Relaxed surfaces of GdBiFe2O6 (Pmc21)

Miller indices refer to the conventional cell with roughly a = 7.7 Å, b = 5.4 Å, c = 5.6 Å. A slab's termination, or an adsorbate's site, needn't be the most stable one. Unless it was free, the lattice is the bulk crystal's, which may come from another functional.

A (100) slab (4 Bi, 8 Fe, 4 Gd and 24 O atoms), relaxed in r2SCAN:
40
Lattice="5.3816 0 0 0 5.6304 0 0 0 30.8545" pbc="T T F"
Bi 4.165 5.447 7.448
O 2.138 0.039 7.827
O 4.404 3.478 8.078
O 4.931 0.555 9.289
Fe 1.449 0.213 9.536
Fe 3.732 2.963 9.678
O 2.386 1.724 10.164
O 2.698 4.453 10.233
O 4.613 2.711 11.413
Gd 3.965 0.379 11.504
O 0.767 5.474 11.586
Gd 1.411 3.22 11.711
O 2.473 1.717 13.087
O 3.007 4.551 13.114
Fe 1.339 0.09 13.432
Fe 4.063 2.863 13.469
O 5.078 1.165 13.777
O 0.334 3.936 13.833
Bi 4.057 5.404 15.344
O 1.843 0.209 15.425
O 3.544 3.024 15.436
Bi 1.33 2.588 15.515
O 5.051 1.121 17.029
O 0.308 3.981 17.082
Fe 1.324 0.051 17.395
Fe 4.048 2.909 17.429
O 2.381 1.732 17.748
O 2.911 4.527 17.775
Gd 3.976 0.398 19.147
O 4.621 2.654 19.276
Gd 1.421 3.188 19.358
O 0.775 5.519 19.448
O 2.689 1.628 20.628
O 3.005 4.534 20.7
Fe 1.654 0.138 21.184
Fe 3.94 3.019 21.327
O 0.458 3.363 21.572
O 0.982 0.654 22.783
O 3.252 2.844 23.035
Bi 1.224 2.623 23.413

A (100) slab (4 Bi, 8 Fe, 4 Gd and 24 O atoms, net moment 0.6 μB), relaxed in r2SCAN with the first 14 atoms held:
40
Lattice="5.3816 0 0 0 5.6304 0 0 0 29.2439" pbc="T T F"
O 2.423 1.665 13.051
O 2.959 4.48 13.051
Fe 1.347 0.018 13.461
Fe 4.035 2.833 13.461
O 5.052 1.077 13.818
O 0.329 3.892 13.818
O 1.86 0.142 15.428
Bi 1.295 2.565 15.426
O 3.521 2.957 15.428
Bi 4.086 5.38 15.426
O 5.052 1.076 17.039
O 0.33 3.891 17.039
Fe 1.347 0.019 17.395
Fe 4.035 2.834 17.395
O 1.913 0.213 7.722
O 3.469 3.028 7.722
Bi 1.428 2.399 7.875
Bi 3.954 5.214 7.875
O 5 1.036 9.263
O 0.382 3.851 9.264
Fe 4.084 2.781 9.659
Fe 1.298 5.596 9.659
O 2.253 1.837 9.899
O 3.13 4.652 9.899
O 4.564 2.616 11.538
O 0.818 5.431 11.538
Gd 3.985 0.357 11.626
Gd 1.396 3.172 11.626
O 2.974 4.503 17.749
O 2.411 1.687 17.76
O 0.792 5.447 19.22
O 4.561 2.667 19.254
Gd 3.89 0.338 19.396
Gd 1.493 3.156 19.384
O 2.371 1.468 20.764
O 2.925 4.355 20.751
Fe 1.141 0.135 21.111
Fe 4.268 3.01 21.138
O 5.095 1.209 21.39
O 0.341 4.115 21.433

A (010) slab (4 Bi, 8 Fe, 4 Gd and 24 O atoms), relaxed in r2SCAN:
40
Lattice="5.6304 0 0 -0.0062 7.7362 0 0 0 25.4844" pbc="T T F"
O 3.869 2.108 7.912
O 3.869 5.626 7.917
O 5.524 7.735 8.341
Bi 2.727 3.866 8.446
Gd 3.21 -0.001 8.815
Fe 5.531 1.875 8.855
Fe 5.531 5.857 8.86
O 0.185 3.866 9.13
O 1.651 1.487 9.8
O 1.646 6.25 9.803
O 4.493 1.482 10.449
O 4.486 6.258 10.448
O 2.982 3.868 10.642
Gd 0.392 7.735 11.34
Fe 2.794 1.94 11.362
Bi 5.396 3.865 11.418
Fe 2.796 5.795 11.364
O 2.63 0.001 11.942
O 1.116 5.39 12.449
O 1.117 2.349 12.45
O 3.933 2.347 13.034
O 3.931 5.389 13.035
O 5.445 0.001 13.542
Gd 3.213 0 14.144
Fe 5.609 1.94 14.122
Bi 2.579 3.865 14.066
Fe 5.61 5.795 14.121
O 0.167 3.869 14.842
O 1.677 1.483 15.035
O 1.672 6.258 15.036
O 4.465 1.488 15.684
O 4.462 6.251 15.682
O 3 3.869 16.354
Fe 2.715 1.877 16.63
Fe 2.716 5.859 16.624
Gd 0.395 0.002 16.67
Bi 5.543 3.871 17.039
O 2.715 0.001 17.144
O 1.054 2.111 17.571
O 1.054 5.63 17.569

A (100) slab (8 Bi, 16 Fe, 8 Gd and 48 O atoms), relaxed in r2SCAN:
80
Lattice="5.6304 0 0 0 10.7633 0 0 0 30.8545" pbc="T T F"
O 3.05 7.25 7.734
O 0.235 8.896 7.734
Bi 5.221 6.815 7.936
Bi 2.406 9.33 7.936
O 1.236 0.316 9.246
O 4.051 5.066 9.246
O 1.031 5.674 9.369
O 3.846 10.471 9.369
Fe 2.786 6.452 9.533
Fe 5.602 9.693 9.533
Fe 2.83 1.329 9.809
Fe 0.015 4.053 9.809
O 4.658 7.746 9.881
O 1.842 8.399 9.881
O 4.38 2.49 10.155
O 1.565 2.891 10.155
O 2.64 6.194 11.513
Gd 0.388 6.856 11.503
Gd 3.204 9.289 11.503
O 5.455 9.951 11.513
O 2.614 0.763 11.631
Gd 0.312 1.44 11.566
Gd 3.128 3.942 11.566
O 5.429 4.618 11.631
O 4.473 7.81 12.986
O 1.658 8.335 12.986
O 4.468 2.428 13.081
O 1.652 2.954 13.081
Fe 2.832 6.732 13.439
Fe 0.017 9.413 13.438
Fe 2.82 1.343 13.496
Fe 0.005 4.038 13.496
O 1.069 0.325 13.826
O 3.884 5.057 13.826
O 1.097 5.702 13.831
O 3.913 10.443 13.831
Bi 5.382 1.285 15.426
Bi 2.567 4.097 15.426
Bi 5.382 6.666 15.43
O 2.954 7.248 15.404
O 0.139 8.897 15.404
Bi 2.567 9.479 15.43
O 2.955 1.867 15.453
O 0.14 3.515 15.453
O 1.099 0.32 17.025
O 3.914 5.062 17.025
O 1.069 5.707 17.029
O 3.884 10.438 17.029
Fe 2.835 1.35 17.419
Fe 0.019 4.032 17.419
Fe 2.821 6.725 17.362
Fe 0.006 9.42 17.362
O 4.463 7.812 17.778
O 1.648 8.333 17.778
O 4.47 2.431 17.871
O 1.655 2.951 17.871
O 2.608 6.142 19.228
O 5.423 10.003 19.228
O 2.636 0.815 19.346
O 5.451 4.567 19.346
Gd 0.307 6.82 19.289
Gd 3.122 9.325 19.289
Gd 0.385 1.479 19.355
Gd 3.2 3.903 19.355
O 4.371 7.871 20.703
O 1.556 8.274 20.703
O 4.65 2.367 20.976
O 1.835 3.016 20.976
Fe 2.816 6.71 21.048
Fe 0.001 9.435 21.048
Fe 2.772 1.073 21.327
Fe 5.587 4.308 21.327
O 1.019 0.293 21.487
O 3.835 5.089 21.487
O 1.225 5.694 21.613
O 4.04 10.451 21.613
Bi 5.209 1.43 22.921
Bi 2.394 3.951 22.921
O 3.04 1.869 23.124
O 0.225 3.512 23.124
